Relaxed crystal structures

SrLuMn4P4 (P4/mmm), relaxed in r2SCAN:
{"group": "P4/mmm", "cell": {"a": 3.871, "c": 11.485}, "sites": [["Sr", "1a", 0, 0, 0], ["Lu", "1d", 0.5, 0.5, 0.5], ["Mn", "4i", 0, 0.5, 0.2763], ["P", "2g", 0, 0, 0.3946], ["P", "2h", 0.5, 0.5, 0.1554]]}

LuMn2Ge2 (I4/mmm), relaxed in r2SCAN:
{"group": "I4/mmm", "cell": {"a": 4.03, "c": 10.748}, "sites": [["Lu", "2a", 0, 0, 0], ["Mn", "4d", 0, 0.5, 0.25], ["Ge", "4e", 0, 0, 0.3856]]}

LuMnSi (Pnma), relaxed in r2SCAN:
{"group": "Pnma", "cell": {"a": 6.789, "b": 4.018, "c": 7.852}, "sites": [["Lu", "4c", 0.0223, 0.25, 0.6825], ["Mn", "4c", 0.1443, 0.25, 0.0633], ["Si", "4c", 0.7742, 0.25, 0.1184]]}

LuMn2Si2C (P4/mmm), relaxed in r2SCAN:
{"group": "P4/mmm", "cell": {"a": 3.919, "c": 5.189}, "sites": [["Lu", "1a", 0, 0, 0], ["Mn", "2e", 0, 0.5, 0.5], ["Si", "2h", 0.5, 0.5, 0.2206], ["C", "1b", 0, 0, 0.5]]}

LuMn4Si2 (P42/mnm), relaxed in r2SCAN:
{"group": "P4_2/mnm", "cell": {"a": 7.479, "c": 3.852}, "sites": [["Lu", "2b", 0, 0, 0.5], ["Mn", "8i", 0.0893, 0.3456, 0], ["Si", "4g", 0.2113, 0.7887, 0]]}

LuMnGe (Pnma), relaxed in r2SCAN:
{"group": "Pnma", "cell": {"a": 6.872, "b": 4.048, "c": 8.064}, "sites": [["Lu", "4c", 0.0277, 0.25, 0.6806], ["Mn", "4c", 0.1409, 0.25, 0.0627], ["Ge", "4c", 0.7679, 0.25, 0.1218]]}

LuMn4P2 (P42/mnm), relaxed in r2SCAN:
{"group": "P4_2/mnm", "cell": {"a": 7.238, "c": 3.741}, "sites": [["Lu", "2b", 0, 0, 0.5], ["Mn", "8i", 0.088, 0.3421, 0], ["P", "4g", 0.2088, 0.7912, 0]]}

LuMn4Si2H2 (P42/mnm), relaxed in r2SCAN:
{"group": "P4_2/mnm", "cell": {"a": 7.432, "c": 3.795}, "sites": [["Lu", "2b", 0, 0, 0.5], ["Mn", "8i", 0.0871, 0.3443, 0], ["Si", "4g", 0.2169, 0.7831, 0], ["H", "4f", 0.1114, 0.1114, 0]]}

LuMnN2 (I-42d), relaxed in r2SCAN:
{"group": "I-42d", "cell": {"a": 5.445, "c": 6.581}, "sites": [["Mn", "4a", 0, 0, 0], ["Lu", "4b", 0, 0, 0.5], ["N", "8d", 0.2089, 0.25, 0.125]]}

LuMn4Ge2 (P42/mnm), relaxed in r2SCAN:
{"group": "P4_2/mnm", "cell": {"a": 7.677, "c": 3.916}, "sites": [["Lu", "2b", 0, 0, 0.5], ["Mn", "8i", 0.0898, 0.3482, 0], ["Ge", "4g", 0.2074, 0.7926, 0]]}

LuMn4GeP (Pmn21), relaxed in r2SCAN:
{"group": "Pmn2_1", "cell": {"a": 3.831, "b": 7.462, "c": 7.462}, "sites": [["Lu", "2a", 0, 0.2466, 0.5], ["Mn", "2a", 0, 0.0883, 0.0944], ["Mn", "2a", 0, 0.3956, 0.9145], ["Mn", "2a", 0, 0.8477, 0.3457], ["Mn", "2a", 0, 0.6706, 0.6566], ["Ge", "2a", 0, 0.5419, 0.2105], ["P", "2a", 0, 0.958, 0.7977]]}

LuMn2Si2 (I4/mmm), relaxed in r2SCAN:
{"group": "I4/mmm", "cell": {"a": 3.823, "c": 10.402}, "sites": [["Lu", "2a", 0, 0, 0], ["Mn", "4d", 0, 0.5, 0.25], ["Si", "4e", 0, 0, 0.3845]]}
